Relaxed structures: amorphous SiO2/HfO2 with an oxide layer of 50% Nd and 50% Ta

Each slab has the added oxide between SiO2 below and HfO2 above. Learned potentials melted, quenched and relaxed it. DFT then relaxed only its middle, for up to 12 steps.

A slab (Hf24Nd4O112Si24Ta4), relaxed in r2SCAN:
168
Lattice="10.5 0 0 0 10.5 0 0 0 29" pbc="T T F"
O 4.976 3.59 5.129
O 7.311 4.863 5.18
O 5.118 6.359 5.189
O 6.064 8.851 5.241
O 5.819 0.955 5.33
O 8.697 2.614 5.435
O 8.28 0.032 5.461
O 0.345 1.408 5.507
O 3.318 1.573 5.607
Si 5.746 4.946 5.645
O 3.46 8.271 5.844
Si 4.845 2.131 5.881
O 9.864 5.05 5.938
Si 5.002 7.804 5.919
Si 6.719 10.214 5.866
Si 9.296 1.217 6.011
Si 8.514 4.124 5.992
Si 1.825 1.175 6.185
O 1.703 10.051 6.19
O 1.164 7.209 6.396
Si 2.095 8.552 6.671
Si 0.31 5.913 6.97
O 5.679 4.941 7.278
O 5.481 2.404 7.391
O 1.847 2.175 7.473
O 7.958 3.794 7.489
O 5.318 7.782 7.519
O 6.62 9.999 7.503
O 9.252 0.925 7.64
O 1.253 4.799 7.702
Si 6.4 3.652 7.962
O 9.771 6.56 7.995
O 2.117 8.838 8.269
Si 1.799 3.466 8.451
Si 5.643 9.071 8.452
O 8.858 8.914 8.669
O 4.357 10.012 8.77
Si 9.159 10.492 8.94
O 3.135 3.782 9.325
Si 9.65 7.607 9.278
Si 3.162 9.116 9.432
O 0.095 0.089 9.637
O 0.705 2.977 9.569
O 6.343 3.691 9.557
O 6.339 9.066 9.916
O 3.775 7.703 9.967
O 8.095 0.516 10.054
O 0.474 8.079 10.148
O 5.649 1.239 10.295
O 8.752 6.968 10.5
Si 6.675 0.005 10.653
O 2.598 9.87 10.747
Si 5.958 2.746 10.803
Si 3.232 3.953 10.947
Si 0.597 2.653 11.153
Ta 0.651 9.771 11.286
O 3.19 5.51 11.361
Si 3.935 6.946 11.391
O 4.583 3.275 11.486
O 9.736 3.35 11.637
O 5.502 6.83 11.738
O 0.674 1.152 11.769
O 1.957 3.368 11.761
O 7.129 2.759 11.888
Si 8.998 7.497 12.021
O 9.496 9.066 12.039
O 6.443 10.328 12.22
O 3.231 7.691 12.622
Si 8.51 3.066 12.673
O 9.992 6.477 12.861
O 7.646 7.608 12.885
Nd 3.918 9.946 12.881
O 1.45 9.455 13.125
Si 6.122 7.172 13.211
O 8.27 4.479 13.441
O 8.881 1.861 13.66
O 5.503 8.561 13.87
Nd 1.99 5.972 14.028
Si 9.35 5.498 14.084
O 5.894 5.987 14.22
Nd 7.758 10.32 14.186
O 0.096 4.617 14.642
O 9.737 9.431 14.941
Ta 1.032 9.423 15.04
O 3.358 4.771 15.133
O 8.684 6.505 15.111
O 3.381 9.841 15.086
O 5.685 0.517 15.218
O 1.286 0.838 15.219
O 1.294 7.508 15.617
O 6.125 3.563 15.711
Nd 10.158 2.432 15.798
Hf 5.042 5.32 15.913
Ta 5.055 8.985 15.876
O 8.025 1.403 16.107
O 4.398 7.31 16.077
O 6.959 8.804 16.142
Ta 6.257 1.921 16.458
Hf 8.262 7.332 16.835
Hf 2.717 0.701 16.859
O 1.569 9.529 17.049
O 4.339 1.937 17.206
O 6.784 5.991 17.154
O 1.517 2.26 17.253
O 9.831 6.186 17.479
O 4.481 9.72 17.537
O 9.663 8.744 17.64
Hf 0.99 7.615 17.784
O 4.483 5.392 17.995
O 9.649 2.328 18.124
O 6.519 2.283 18.384
O 1.409 5.689 18.603
O 2.759 0.775 18.986
O 2.656 7.847 19.004
Hf 6.388 5.756 19.081
O 7.906 7.341 19.108
Hf 1.059 2.123 19.179
Hf 4.468 2.192 19.267
O 7.997 4.487 19.339
Hf 3.159 5.417 19.434
Hf 9.771 5.584 19.362
Hf 4.083 9.128 19.432
O 7.912 0.285 19.467
Hf 8.279 2.237 19.467
O 2.762 3.448 19.476
Hf 8.999 9.185 19.463
O 0.068 0.457 19.924
O 5.224 7.43 19.861
O 10.471 7.522 19.871
O 5.131 0.408 19.967
O 0.073 3.817 19.986
O 5.298 4.068 19.961
O 3.975 2.191 21.542
O 9.226 2.187 21.542
O 3.977 5.684 21.537
O 9.225 5.689 21.537
O 3.975 9.2 21.535
O 9.223 9.199 21.533
O 1.25 2.189 21.741
O 6.501 2.186 21.731
O 1.248 5.686 21.734
O 6.499 5.682 21.738
O 1.248 9.191 21.731
O 6.497 9.185 21.734
Hf 0.132 0.439 22.026
Hf 5.382 0.436 22.023
Hf 0.134 3.936 22.029
Hf 5.382 3.933 22.028
Hf 0.135 7.439 22.021
Hf 5.388 7.434 22.024
Hf 2.719 2.188 23.128
Hf 7.965 2.183 23.124
Hf 2.72 5.686 23.12
Hf 7.97 5.683 23.123
Hf 2.719 9.191 23.118
Hf 7.97 9.188 23.12
O 4.008 0.439 23.497
O 6.815 0.436 23.549
O 9.257 0.436 23.498
O 4.01 3.938 23.501
O 9.258 3.938 23.497
O 1.573 7.439 23.543
O 4.012 7.44 23.49
O 6.823 7.434 23.549
O 9.262 7.44 23.49
O 1.566 0.436 23.552
O 1.569 3.94 23.555
O 6.818 3.932 23.553

A slab (Hf24Nd4O112Si24Ta4), relaxed in r2SCAN:
168
Lattice="10.5 0 0 0 10.5 0 0 0 31" pbc="T T F"
O 4.485 0.013 5.443
O 4.401 7.62 5.505
O 4.502 2.638 5.989
Si 3.951 9.093 6.041
O 2.312 8.982 6.083
O 3.802 5.15 6.185
Si 5.057 1.201 6.44
O 6.688 1.162 6.605
O 2.048 3.235 6.817
Si 3.596 3.694 6.833
Si 4.222 6.594 6.786
O 0.42 6.954 7.219
Si 1.615 8.083 7.292
O 10.227 4.294 7.442
O 8.996 0.065 7.492
O 5.656 6.439 7.528
O 4.698 9.013 7.505
O 8.428 6.353 7.718
O 2.917 7.122 7.701
Si 7.608 0.792 7.921
Si 0.862 3.185 7.917
O 4.47 0.941 7.957
Si 9.959 5.845 7.959
O 0.477 1.61 8.1
O 0.916 9.347 8.093
Si 10.395 0.1 8.354
O 4.059 3.789 8.381
Si 6.963 6.134 8.42
O 6.933 4.547 8.711
Si 5.059 10.08 8.653
O 8.03 2.126 8.792
O 6.671 10.283 8.82
O 1.39 3.783 9.344
Si 7.163 3.214 9.635
O 10.182 5.799 9.555
O 7.016 7.165 9.696
O 5.737 2.513 9.89
Si 4.222 3.117 9.857
O 4.045 9.806 9.876
O 10.113 10.495 9.969
O 3.248 1.845 10.203
Si 0.775 4.898 10.35
O 1.942 5.966 10.752
Si 3.419 0.407 10.919
O 0.733 8.303 10.989
O 7.871 3.414 11.093
O 4.091 4.122 11.097
Si 0.425 9.859 11.206
Si 6.974 7.567 11.27
O 1.849 0.147 11.432
O 0.171 4.169 11.612
O 5.567 6.858 11.744
Si 1.759 7.261 11.664
O 6.914 9.118 11.756
O 3.183 7.992 11.889
O 4.512 0.346 12.073
O 8.166 6.782 12.091
O 10.02 10.101 12.545
Si 7.667 3.158 12.706
Si 4.475 7.518 12.7
O 6.484 2.058 12.944
Nd 0.821 2.569 12.92
O 1.224 6.887 13.134
Hf 6.097 10.477 13.138
Nd 4.437 4.048 13.228
O 7.223 4.592 13.394
O 3.023 1.98 13.479
O 8.994 2.728 13.559
O 2.125 4.406 13.728
O 5.051 8.654 13.703
Ta 8.422 6.252 13.906
O 4.187 6.394 13.879
Si 9.44 9.546 13.984
Si 1.242 5.661 14.179
O 9.409 7.933 14.196
O 10.178 5.146 14.287
O 7.981 10.17 14.379
O 6.945 7.09 14.645
O 4.873 0.397 14.808
Si 3.61 1.382 14.833
O 0.054 10.133 15.046
O 0.311 2.26 15.358
Ta 5.167 7.366 15.407
O 4.302 2.823 15.467
O 1.786 6.263 15.602
Hf 9.101 3.493 15.653
O 2.411 0.751 15.791
O 8.347 5.313 15.803
Si 0.774 0.811 15.923
O 7.354 2.546 15.979
O 5.334 5.818 16.318
O 3.667 8.169 16.543
O 6.185 8.667 16.552
Ta 5.634 2.796 16.825
Nd 7.945 10.325 16.941
O 5.643 1.036 17.252
Ta 2.23 6.946 17.315
O 0.109 0.503 17.387
Nd 7.581 6.561 17.541
O 9.53 3.403 17.676
Hf 4.76 9.712 17.696
O 0.431 6.325 17.882
O 6.526 4.137 17.995
O 8.907 8.466 18.123
O 4.246 3.151 18.263
O 3.15 5.715 18.259
O 1.301 2.82 18.521
O 1.656 8.438 18.462
O 3.229 0.425 18.6
O 8.222 1.436 18.693
O 6.451 9.86 18.835
Hf 0.25 4.643 19.046
Hf 10.238 1.521 19.081
O 5.958 6.61 19.147
O 8.753 5.356 19.157
O 4.217 8.593 19.254
Hf 7.807 3.538 19.441
Hf 4.924 4.863 19.354
Hf 10.351 7.888 19.383
Hf 2.919 2.234 19.571
Hf 2.741 9.596 20.132
O 9.664 3.164 20.341
Hf 7.283 0.263 20.41
O 6.539 2.098 20.399
O 0.328 6.223 20.417
O 9.301 0.183 20.583
O 1.204 1.34 20.688
O 1.649 4.039 20.667
O 6.485 4.444 20.691
O 0.934 9.04 20.73
O 4.061 5.988 20.795
Hf 5.325 7.618 20.757
O 4.141 3.333 20.871
O 3.633 0.727 21.101
O 9.274 8.053 21.45
O 6.691 9.046 21.374
O 3.627 8.511 21.71
Hf 0.391 2.989 22.017
Hf 3.106 4.749 22.097
Hf 5.825 2.92 22.184
Hf 10.348 9.912 22.3
Hf 10.494 6.546 22.389
O 6.271 6.792 22.39
O 6.562 0.884 22.499
O 2.017 6.255 22.643
Hf 2.921 1.163 22.878
O 10.111 4.588 22.925
O 10.069 1.42 23.021
Hf 7.783 8.207 22.96
O 2.168 3.092 23.051
O 7.59 3.295 23.216
O 4.803 4.715 23.153
O 1.635 10.218 23.182
O 0.549 8.129 23.43
Hf 2.64 8.287 23.434
O 8.725 9.886 23.577
O 4.637 1.906 23.702
O 8.847 6.628 23.666
Hf 8.359 1.544 24.137
O 3.757 10.02 24.134
Hf 5.677 10.471 24.116
Hf 5.444 6.429 24.176
O 6.242 8.499 24.286
Hf 8.483 4.671 24.351
O 3.69 7.16 24.678
O 6.829 5.43 25.15
O 6.917 0.852 25.306
O 9.081 3.016 25.255

A slab (Hf24Nd4O112Si24Ta4), relaxed in r2SCAN:
168
Lattice="10.5 0 0 0 10.5 0 0 0 30" pbc="T T F"
O 0.985 2.749 5.42
O 1.237 5.369 5.547
O 4.037 5.784 5.618
O 2.121 0.061 5.794
O 10.129 0.573 5.795
O 2.299 7.861 5.772
O 9.185 4.072 6.003
Si 1.067 1.28 6.129
Si 0.334 4.105 6.117
O 6.572 4.59 6.106
Si 2.515 6.272 6.095
O 8.583 8.67 6.099
O 7.373 2.01 6.182
O 6.233 7.219 6.166
Si 5.492 5.781 6.432
Si 7.741 3.559 6.634
O 6.373 9.893 6.639
Si 1.964 9.177 6.669
Si 9.562 9.841 6.708
Si 7.108 8.425 6.798
Si 7.122 0.737 7.197
O 0.416 9.106 7.219
O 8.574 0.166 7.724
O 1.441 1.63 7.698
O 0.587 4.054 7.718
O 2.531 6.176 7.713
O 5.068 5.57 7.992
O 2.905 9.26 7.995
O 7.752 3.458 8.289
O 3.155 3.699 8.263
Si 1.657 3.068 8.435
O 7.347 8.009 8.358
O 6.284 1.317 8.454
Si 3.575 5.255 8.547
O 9.786 7.733 9.205
Si 6.778 2.629 9.307
Si 8.23 7.513 9.616
Si 2.785 9.196 9.647
O 1.56 2.852 9.976
O 5.566 3.541 10.031
O 1.82 7.918 10.011
O 3.698 5.413 10.155
O 8.194 5.945 10.172
O 4.256 8.977 10.308
O 2.128 10.479 10.449
Si 0.275 7.931 10.476
O 7.592 2.046 10.553
O 7.902 8.463 10.861
O 10.082 4.047 10.98
Si 4.671 4.455 11.005
O 10.444 9.373 11.141
O 5.476 0.558 11.323
Si 9.289 5.407 11.294
Si 0.863 3.092 11.404
O 10.349 6.681 11.475
Si 0.97 0.061 11.63
O 0.317 1.561 11.747
Si 4.812 9.611 11.726
Si 6.844 1.298 11.784
Si 7.609 9.061 12.34
O 7.873 0.197 12.377
O 1.929 3.709 12.386
O 6.009 8.777 12.447
O 4.646 4.713 12.511
O 8.573 5.152 12.723
O 6.477 2.431 12.846
O 3.634 9.689 12.791
O 1.19 10.176 13.186
O 1.793 7.354 13.367
O 8.517 8.583 13.541
Nd 2.737 5.26 13.943
Si 9.116 4.466 14.16
O 0.187 4.804 14.225
Nd 10.145 7.204 14.217
Ta 2.596 8.9 14.252
Si 6.851 2.621 14.409
O 8.522 2.925 14.354
Nd 9.89 0.41 14.686
O 3.831 7.614 14.75
O 6.026 3.807 15.037
O 6.531 1.246 15.191
O 8.392 5.488 15.175
O 0.96 8.893 15.393
O 0.934 1.594 15.582
O 3.623 10.214 15.648
O 3.686 5.211 16.125
O 4.101 2.235 16.331
O 9.887 7.033 16.443
Ta 5.179 0.555 16.521
O 6.242 9.491 16.547
Nd 5.138 7.396 16.61
O 9.127 9.898 16.619
Hf 5.057 4.032 16.751
Hf 2.271 1.251 16.913
O 6.358 5.551 16.999
Ta 8.29 5.889 17.115
O 8.286 3.946 17.547
Hf 0.146 8.523 17.535
O 7.495 7.718 17.592
O 1.594 10.009 17.681
O 6.567 1.085 17.923
Ta 7.731 9.712 18.002
O 4.072 0.419 18.241
O 1.881 2.436 18.393
O 4.313 8.193 18.469
O 9.365 6.075 18.631
O 5.548 3.329 18.725
O 1.574 7.528 18.688
O 8.781 0.95 18.979
Hf 7.622 2.701 18.963
O 9.294 9.003 19.028
Hf 2.696 9.241 19.275
O 5.391 6.018 19.52
O 6.557 9.589 19.596
Hf 5.191 0.795 20.069
Hf 1.828 2.971 20.246
O 0.602 4.537 20.178
Hf 5.365 7.913 20.196
O 7.536 4.34 20.272
O 3.211 4.579 20.3
Hf 1.763 6.17 20.305
O 1.041 9.818 20.258
Hf 9.798 0.072 20.483
Hf 5.256 4.392 20.452
Hf 8.78 5.942 20.471
O 4.152 9.705 20.612
O 6.805 1.881 20.747
O 3.753 2.074 20.805
O 0.167 1.854 20.858
O 0.042 7.024 20.946
O 7.28 7.217 20.881
O 3.436 7.321 20.854
O 1.889 0.583 22.498
O 5.398 0.586 22.496
O 8.899 0.586 22.492
O 1.887 5.835 22.5
O 5.396 5.84 22.496
O 8.893 5.839 22.503
O 1.892 3.107 22.698
O 5.394 3.111 22.688
O 8.893 3.113 22.69
O 1.902 8.36 22.695
O 5.401 8.363 22.687
O 8.904 8.361 22.695
Hf 0.14 1.993 22.981
Hf 3.644 1.995 22.983
Hf 7.146 1.995 22.977
Hf 0.15 7.243 22.988
Hf 3.651 7.246 22.982
Hf 7.15 7.246 22.983
Hf 1.892 4.578 24.083
Hf 5.396 4.58 24.077
Hf 8.893 4.579 24.083
Hf 1.902 9.829 24.084
Hf 5.403 9.828 24.078
Hf 8.903 9.831 24.079
O 7.155 0.62 24.447
O 3.643 5.87 24.449
O 0.145 0.617 24.453
O 3.647 0.62 24.452
O 0.139 3.426 24.51
O 3.646 3.43 24.508
O 7.142 3.429 24.506
O 0.144 5.868 24.46
O 7.141 5.871 24.455
O 0.155 8.676 24.515
O 3.657 8.678 24.51
O 7.15 8.679 24.508

A slab (Hf24Nd4O112Si24Ta4), relaxed in r2SCAN:
168
Lattice="10.5 0 0 0 10.5 0 0 0 30" pbc="T T F"
O 5.09 1.649 5.494
O 2.459 2.173 5.509
O 3.092 10.142 5.476
O 7.808 2.2 5.759
O 2.63 7.328 5.783
Si 3.602 1.123 5.979
O 6.095 4.151 6.02
O 10.441 2.784 6.074
O 9.418 0.23 6.237
Si 6.279 2.517 6.21
O 2.141 4.635 6.167
O 0.182 6.115 6.229
Si 3.26 8.761 6.326
Si 1.507 3.139 6.406
Si 9.194 1.832 6.535
Si 1.749 6.162 6.559
O 4.846 8.746 6.55
O 8.343 5.433 6.666
O 9.32 8.074 6.793
Si 6.777 5.261 7.011
O 6.265 6.781 6.966
O 7.219 9.412 7.089
Si 9.443 6.507 7.165
Si 8.832 9.543 7.19
Si 6.088 8.315 7.456
O 3.617 1.126 7.61
O 6.202 2.205 7.809
O 2.619 8.9 7.804
O 1.699 2.822 8.001
O 8.988 1.961 8.16
O 1.749 6.509 8.167
O 6.53 4.688 8.51
Si 3.077 2.262 8.637
O 4.138 3.494 8.737
O 9.324 9.931 8.688
O 9.465 6.393 8.796
Si 5.746 3.326 8.887
Si 2.61 7.685 8.879
O 5.972 8.357 9.089
O 3.969 6.852 9.192
Si 9.351 0.919 9.382
O 3.032 1.439 10.015
Si 5.425 7.111 9.977
O 6.922 6.394 10.072
O 10.456 1.687 10.214
Si 8.501 6.687 10.178
O 1.872 8.046 10.241
O 6.132 3.011 10.425
O 8.238 0.513 10.56
O 8.659 8.24 10.834
O 9.206 5.745 11.261
Nd 9.717 3.373 11.534
O 5.06 7.061 11.542
Si 8.535 9.73 11.526
Si 3.37 1.188 11.561
O 1.044 4.593 11.844
Nd 0.726 7.009 11.815
O 4.611 0.132 11.931
Si 5.563 3.12 11.955
O 4.028 2.605 12.058
O 2.001 0.68 12.211
O 10.004 9.879 12.262
O 3.375 5.278 12.374
O 5.806 4.603 12.542
O 7.239 9.94 12.577
O 6.454 1.952 12.719
Si 4.816 5.947 12.73
Si 5.904 0.38 12.878
Si 1.011 10.132 12.978
Si 2.067 4.639 13.112
O 1.717 8.691 13.118
O 9.643 2.368 13.498
O 2.101 3.276 13.929
O 1.52 5.95 13.96
O 4.79 6.707 14.108
O 0.783 0.288 14.426
O 5.64 0.323 14.489
Nd 8.21 1.045 14.674
Nd 2.886 7.675 14.961
Hf 0.602 2.48 15.071
O 8.769 9.287 15.06
O 10.298 4.276 15.339
O 0.236 7.693 15.426
Ta 0.389 5.939 16.026
O 9.836 1.218 16.153
Hf 0.134 9.768 16.248
Si 8.015 8.547 16.298
O 2.081 9.3 16.339
O 7.619 7.008 16.443
Ta 5.446 0.738 16.491
O 7.071 2.023 16.456
O 2.183 6.052 16.603
O 1.75 2.479 16.732
O 6.936 9.734 16.75
O 4.375 2.237 16.879
O 4.274 10.003 17.075
O 9.829 5.973 17.52
O 9.099 8.845 17.555
Ta 2.94 2.852 18.099
O 0.697 10.463 18.106
O 3.953 4.559 18.211
O 6.552 4.531 18.265
Hf 7.88 6.073 18.343
O 4.011 7.664 18.295
Hf 2.61 9.515 18.315
Hf 7.445 2.649 18.389
O 6.074 0.86 18.485
O 1.392 7.812 18.526
O 1.543 4.298 18.605
Hf 2.608 6.126 18.71
O 6.745 7.871 18.746
O 8.939 3.894 18.807
O 2.986 1.014 18.853
Hf 7.64 9.838 18.851
O 8.688 1.14 18.971
Hf 10.489 0.67 19.848
Hf 10.498 4.436 19.87
Hf 5.211 4.466 19.882
O 9.178 6.34 19.906
Ta 5.162 7.817 19.871
Hf 10.468 7.889 19.946
Hf 4.752 0.92 20.044
O 3.921 2.825 20.016
O 4.009 9.469 19.992
O 9.191 9.463 20.113
O 0.712 2.542 20.311
O 6.462 2.682 20.276
O 4.002 6.195 20.255
O 1.232 6.119 20.381
O 6.46 6.113 20.377
O 1.272 9.619 20.419
O 6.385 9.65 20.435
O 0.029 0.871 22.021
O 5.278 0.866 22.033
O 0.024 4.366 22.022
O 5.274 4.361 22.035
O 0.026 7.868 22.023
O 5.275 7.857 22.035
O 2.558 0.865 22.217
O 7.806 0.863 22.227
O 2.554 4.37 22.22
O 7.801 4.361 22.235
O 2.555 7.868 22.219
O 7.804 7.863 22.23
Hf 1.44 2.617 22.501
Hf 6.689 2.611 22.522
Hf 1.439 6.118 22.503
Hf 6.689 6.112 22.521
Hf 1.44 9.618 22.503
Hf 6.692 9.613 22.517
Hf 4.024 0.864 23.614
Hf 9.281 0.864 23.612
Hf 4.022 4.365 23.616
Hf 9.281 4.362 23.614
Hf 4.023 7.864 23.616
Hf 9.279 7.864 23.613
O 0.076 2.617 23.979
O 2.877 2.616 24.03
O 5.319 2.611 23.994
O 8.134 2.611 24.047
O 0.075 6.115 23.98
O 2.877 6.118 24.035
O 5.32 6.109 23.994
O 8.135 6.115 24.043
O 0.075 9.619 23.978
O 2.876 9.616 24.038
O 5.319 9.613 23.985
O 8.133 9.615 24.044

A slab (Hf24Nd4O112Si24Ta4), relaxed in r2SCAN:
168
Lattice="10.5 0 0 0 10.5 0 0 0 30" pbc="T T F"
O 4.387 8.602 5.414
O 2.157 7.042 5.554
O 7.006 9.18 5.579
O 1.742 9.541 5.632
O 4.971 0.527 5.824
O 9.665 8.575 5.841
Si 2.89 8.423 5.989
Si 5.517 9.542 6.131
O 10.315 5.756 6.234
O 5.868 2.868 6.268
O 2.182 4.626 6.293
O 7.888 6.806 6.338
O 10.125 0.453 6.362
O 8.047 4.34 6.438
Si 8.16 8.385 6.413
Si 1.388 6 6.531
Si 0.329 9.527 6.451
O 3.144 2.26 6.577
Si 4.702 1.822 6.735
O 0.4 2.81 6.752
Si 8.85 5.644 6.902
Si 1.938 3.24 7.056
Si 7.188 3.207 7.16
Si 9.874 1.693 7.333
O 8.286 2.009 7.316
O 3.113 8.473 7.606
O 5.635 9.435 7.744
O 8.072 8.752 8.007
O 0.643 9.047 7.989
O 1.496 6.551 8.063
O 4.987 1.571 8.328
O 8.966 5.626 8.526
Si 1.843 8.073 8.53
O 1.97 3.516 8.641
O 6.578 3.609 8.63
O 10.328 1.296 8.818
Si 6.776 9.222 8.871
Si 5.506 2.682 9.413
O 6.799 7.513 9.497
O 3.186 5.711 9.778
Si 8.092 6.509 9.812
Si 2.803 4.145 9.907
O 4.216 3.385 10.035
O 2.346 8.24 10.034
O 6.598 10.167 10.077
O 9.483 3.165 10.264
Si 9.951 1.624 10.359
O 6.346 2.131 10.659
O 7.848 5.179 10.783
Si 2.798 6.894 10.825
O 8.933 7.455 10.903
O 8.677 0.811 10.972
Si 7.078 0.787 11.121
O 2.034 3.992 11.343
O 0.706 1.329 11.353
Si 8.902 4.13 11.418
O 1.433 6.524 11.583
O 4.02 7.063 11.831
O 3.672 0.426 12.143
O 10.179 4.728 12.172
Si 1.227 5.093 12.308
O 6.381 0.376 12.507
Si 8.505 7.645 12.491
O 8.241 3.197 12.58
O 6.969 7.123 12.738
Ta 2.006 1.135 12.763
O 8.481 9.224 12.953
Si 4.916 0.066 13.152
Hf 5.17 7.161 13.369
O 9.43 6.861 13.516
O 4.84 9.07 13.742
O 2.305 2.589 13.8
O 1.733 5.312 13.82
O 9.148 1.053 13.957
Si 8.613 2.584 14.026
O 1.492 10.449 14.011
O 4.744 1.143 14.357
Si 8.608 10.039 14.352
O 4.976 5.685 14.692
O 9.81 3.403 14.811
O 7.244 2.766 14.863
O 7.186 10.375 15.135
Nd 3.184 4.132 15.277
Nd 0.152 6.822 15.3
O 9.639 9.291 15.342
Ta 6.074 1.328 15.734
Nd 6.831 4.97 16.241
Nd 0.877 10.429 16.282
O 5.184 3.22 16.376
O 1.175 4.863 16.415
Ta 0.025 3.367 16.593
O 1.635 8.142 16.589
O 1.809 2.324 16.947
O 8.846 6.768 16.856
O 4.934 0.78 17.141
O 9.819 1.583 17.106
O 7.203 1.766 17.268
O 9.001 4.099 17.407
O 5.769 6.529 17.426
Hf 5.301 2.386 18.358
O 1.702 0.29 18.543
O 6.757 3.94 18.509
Hf 1.818 7.875 18.498
O 3.635 8.971 18.549
O 10.43 8.986 18.479
Hf 8.467 2.378 18.582
O 3.475 3.667 18.551
Hf 8.942 7.596 18.578
O 7.115 8.639 18.742
Hf 5.198 7.668 18.819
Ta 2.044 2.254 18.939
O 0.292 3.235 18.855
O 3.251 6.518 19.022
O 0.434 6.448 19.078
O 3.841 1.501 19.541
O 6.61 1.409 19.638
O 9.026 0.797 19.734
O 8.578 6.093 19.892
Hf 10.392 4.83 20.088
Hf 3.682 4.931 20.131
Hf 3.387 10.195 20.13
Hf 0.163 10.268 20.118
Hf 6.965 4.935 20.204
Hf 7.232 10.119 20.159
O 5.462 6.281 20.273
O 8.706 3.625 20.536
O 1.552 1.269 20.627
O 5.261 3.705 20.639
O 1.847 4.036 20.585
O 1.784 8.883 20.553
O 5.27 9.252 20.566
O 8.912 8.942 20.663
O 0.039 4.88 22.267
O 3.539 4.88 22.269
O 7.041 4.877 22.268
O 0.047 10.131 22.263
O 3.546 10.126 22.264
O 7.04 10.129 22.266
O 0.04 2.354 22.461
O 3.542 2.352 22.454
O 7.038 2.352 22.459
O 0.036 7.603 22.462
O 3.54 7.601 22.465
O 7.044 7.599 22.456
Hf 1.791 3.469 22.747
Hf 5.289 3.471 22.749
Hf 8.788 3.469 22.749
Hf 1.789 8.717 22.747
Hf 5.293 8.717 22.748
Hf 8.79 8.719 22.747
Hf 0.041 0.882 23.847
Hf 3.543 0.881 23.846
Hf 7.039 0.884 23.85
Hf 0.035 6.132 23.852
Hf 3.537 6.131 23.854
Hf 7.04 6.133 23.851
O 1.788 4.836 24.223
O 5.287 4.839 24.224
O 8.788 4.839 24.223
O 1.794 10.086 24.218
O 5.294 10.089 24.22
O 8.794 10.092 24.215
O 1.794 2.027 24.271
O 5.288 2.032 24.277
O 8.788 2.032 24.276
O 1.784 7.278 24.277
O 5.293 7.28 24.275
O 8.786 7.284 24.282
